Relaxed structures from a DFT study of monolayer GaSe on a polar monolayer of α-In2Se3-type Ga2Se3; 1×1 on 1×1 cells, the polar layer strained to fit

They can include metastable forms, forms that only their symmetry keeps from distorting, and reference structures, such as a clean host or a free molecule. Many lattices were held, and may come from another functional.

A free-standing sheet (2 Ga and 2 Se atoms), relaxed in r2SCAN+rVV10 with the lattice free:
4
Lattice="3.2484 -1.8754 0 3.2484 1.8754 0 0 0 19" pbc="T T F"
Se 0 0 7.121
Ga 2.166 0 8.284
Ga 2.166 0 10.716
Se 0 0 11.879

A free-standing sheet (2 Ga and 3 Se atoms), relaxed in r2SCAN+rVV10:
5
Lattice="3.2484 -1.8754 0 3.2484 1.8754 0 0 0 21" pbc="T T F"
Se 0 0 7.343
Ga 2.166 0 8.487
Se 2.166 0 10.809
Ga 4.331 0 12.415
Se 0 0 13.656

A free-standing sheet (2 Ga and 2 Se atoms), relaxed in rev-vdW-DF2 with the lattice free:
4
Lattice="3.2759 -1.8914 0 3.2759 1.8914 0 0 0 19" pbc="T T F"
Se 0 0 7.092
Ga 2.184 0 8.275
Ga 2.184 0 10.725
Se 0 0 11.908

A free-standing sheet (2 Ga and 3 Se atoms), relaxed in rev-vdW-DF2:
5
Lattice="3.2759 -1.8914 0 3.2759 1.8914 0 0 0 21" pbc="T T F"
Se 0 0 7.307
Ga 2.184 0 8.472
Se 2.184 0 10.824
Ga 4.368 0 12.43
Se 0 0 13.692

A free-standing sheet (4 Ga and 5 Se atoms), loosely relaxed in rev-vdW-DF2:
9
Lattice="3.2759 -1.8914 0 3.2759 1.8914 0 0 0 29" pbc="T T F"
Se 4.368 0 7.005
Ga 0 0 8.17
Se 0 0 10.523
Ga 2.184 0 12.129
Se 4.368 0 13.395
Se 4.368 0 17.182
Ga 0 0 18.366
Ga 0 0 20.817
Se 4.368 0 22

A free-standing sheet (4 Ga and 5 Se atoms), loosely relaxed in rev-vdW-DF2:
9
Lattice="3.2759 -1.8914 0 3.2759 1.8914 0 0 0 29" pbc="T T F"
Se 4.368 0 7.307
Ga 0 0 8.472
Se 0 0 10.826
Ga 2.184 0 12.429
Se 4.368 0 13.695
Se 2.184 0 16.893
Ga 4.368 0 18.077
Ga 4.368 0 20.528
Se 2.184 0 21.711

A free-standing sheet (4 Ga and 5 Se atoms), loosely relaxed in rev-vdW-DF2:
9
Lattice="3.2759 -1.8914 0 3.2759 1.8914 0 0 0 29" pbc="T T F"
Se 4.368 0 7.329
Ga 0 0 8.494
Se 0 0 10.849
Ga 2.184 0 12.45
Se 4.368 0 13.717
Se 2.184 0 16.866
Ga 0 0 18.049
Ga 0 0 20.501
Se 2.184 0 21.684

A free-standing sheet (4 Ga and 5 Se atoms), loosely relaxed in rev-vdW-DF2:
9
Lattice="3.2759 -1.8914 0 3.2759 1.8914 0 0 0 29" pbc="T T F"
Se 4.368 0 7.328
Ga 0 0 8.494
Se 0 0 10.847
Ga 2.184 0 12.451
Se 4.368 0 13.716
Se 0 0 16.864
Ga 4.368 0 18.05
Ga 4.368 0 20.503
Se 0 0 21.685

A free-standing sheet (4 Ga and 5 Se atoms), loosely relaxed in rev-vdW-DF2:
9
Lattice="3.2759 -1.8914 0 3.2759 1.8914 0 0 0 29" pbc="T T F"
Se 4.368 0 7.007
Ga 0 0 8.172
Se 0 0 10.524
Ga 2.184 0 12.13
Se 4.368 0 13.397
Se 4.368 0 17.18
Ga 2.184 0 18.364
Ga 2.184 0 20.815
Se 4.368 0 21.998

A free-standing sheet (4 Ga and 5 Se atoms), relaxed in r2SCAN+rVV10:
9
Lattice="3.2484 -1.8754 0 3.2484 1.8754 0 0 0 29" pbc="T T F"
Se 4.331 0 7.352
Ga 0 0 8.495
Se 0 0 10.819
Ga 2.166 0 12.423
Se 4.331 0 13.666
Se 0 0 16.913
Ga 2.166 0 18.074
Ga 2.166 0 20.507
Se 0 0 21.67

A free-standing sheet (4 Ga and 5 Se atoms), loosely relaxed in rev-vdW-DF2:
9
Lattice="3.2759 -1.8914 0 3.2759 1.8914 0 0 0 29" pbc="T T F"
Se 2.184 0 7.286
Ga 0 0 8.548
Se 4.368 0 10.155
Ga 4.368 0 12.508
Se 2.184 0 13.679
Se 4.368 0 16.916
Ga 0 0 18.101
Ga 0 0 20.554
Se 4.368 0 21.736

A free-standing sheet (4 Ga and 5 Se atoms), loosely relaxed in rev-vdW-DF2:
9
Lattice="3.2759 -1.8914 0 3.2759 1.8914 0 0 0 29" pbc="T T F"
Se 2.184 0 6.975
Ga 0 0 8.237
Se 4.368 0 9.843
Ga 4.368 0 12.196
Se 2.184 0 13.364
Se 2.184 0 17.22
Ga 4.368 0 18.405
Ga 4.368 0 20.855
Se 2.184 0 22.038

A free-standing sheet (4 Ga and 5 Se atoms), loosely relaxed in rev-vdW-DF2:
9
Lattice="3.2759 -1.8914 0 3.2759 1.8914 0 0 0 29" pbc="T T F"
Se 2.184 0 7.287
Ga 0 0 8.549
Se 4.368 0 10.156
Ga 4.368 0 12.51
Se 2.184 0 13.679
Se 0 0 16.913
Ga 2.184 0 18.101
Ga 2.184 0 20.553
Se 0 0 21.736

A free-standing sheet (4 Ga and 5 Se atoms), loosely relaxed in rev-vdW-DF2:
9
Lattice="3.2759 -1.8914 0 3.2759 1.8914 0 0 0 29" pbc="T T F"
Se 2.184 0 6.976
Ga 0 0 8.238
Se 4.368 0 9.844
Ga 4.368 0 12.196
Se 2.184 0 13.364
Se 2.184 0 17.219
Ga 0 0 18.404
Ga 0 0 20.854
Se 2.184 0 22.037

A free-standing sheet (4 Ga and 5 Se atoms), loosely relaxed in rev-vdW-DF2:
9
Lattice="3.2759 -1.8914 0 3.2759 1.8914 0 0 0 29" pbc="T T F"
Se 2.184 0 7.282
Ga 0 0 8.543
Se 4.368 0 10.151
Ga 4.368 0 12.504
Se 2.184 0 13.674
Se 4.368 0 16.921
Ga 2.184 0 18.108
Ga 2.184 0 20.559
Se 4.368 0 21.742

A free-standing sheet (4 Ga and 5 Se atoms), relaxed in r2SCAN+rVV10:
9
Lattice="3.2484 -1.8754 0 3.2484 1.8754 0 0 0 29" pbc="T T F"
Se 2.166 0 7.336
Ga 0 0 8.577
Se 4.331 0 10.182
Ga 4.331 0 12.505
Se 2.166 0 13.648
Se 0 0 16.933
Ga 4.331 0 18.095
Ga 4.331 0 20.527
Se 0 0 21.69

A free-standing sheet (4 Ga and 5 Se atoms), relaxed in rev-vdW-DF2:
9
Lattice="3.2759 -1.8914 0 3.2759 1.8914 0 0 0 29" pbc="T T F"
Se 4.368 0 7.346
Ga 0 0 8.511
Se 0 0 10.865
Ga 2.184 0 12.469
Se 4.368 0 13.735
Se 0 0 16.845
Ga 2.184 0 18.028
Ga 2.184 0 20.479
Se 0 0 21.662

A free-standing sheet (4 Ga and 5 Se atoms), relaxed in rev-vdW-DF2:
9
Lattice="3.2759 -1.8914 0 3.2759 1.8914 0 0 0 29" pbc="T T F"
Se 2.184 0 7.317
Ga 0 0 8.58
Se 4.368 0 10.186
Ga 4.368 0 12.538
Se 2.184 0 13.705
Se 0 0 16.88
Ga 4.368 0 18.064
Ga 4.368 0 20.516
Se 0 0 21.698

A free-standing sheet (2 Ga and 2 Se atoms), relaxed in optB86b-vdW with the lattice free:
4
Lattice="3.2677 -1.8866 0 3.2677 1.8866 0 0 0 19" pbc="T T F"
Se 0 0 7.092
Ga 2.178 0 8.277
Ga 2.178 0 10.723
Se 0 0 11.908

A free-standing sheet (2 Ga and 3 Se atoms), relaxed in optB86b-vdW:
5
Lattice="3.2677 -1.8866 0 3.2677 1.8866 0 0 0 21" pbc="T T F"
Se 0 0 7.307
Ga 2.178 0 8.475
Se 2.178 0 10.824
Ga 4.357 0 12.429
Se 0 0 13.693

A free-standing sheet (4 Ga and 5 Se atoms), relaxed in optB86b-vdW:
9
Lattice="3.2677 -1.8866 0 3.2677 1.8866 0 0 0 29" pbc="T T F"
Se 4.357 0 7.341
Ga 0 0 8.509
Se 0 0 10.86
Ga 2.178 0 12.464
Se 4.357 0 13.731
Se 0 0 16.85
Ga 2.178 0 18.035
Ga 2.178 0 20.482
Se 0 0 21.668

A free-standing sheet (4 Ga and 5 Se atoms), relaxed in optB86b-vdW:
9
Lattice="3.2677 -1.8866 0 3.2677 1.8866 0 0 0 29" pbc="T T F"
Se 2.178 0 7.314
Ga 0 0 8.578
Se 4.357 0 10.183
Ga 4.357 0 12.533
Se 2.178 0 13.702
Se 0 0 16.883
Ga 4.357 0 18.069
Ga 4.357 0 20.516
Se 0 0 21.702
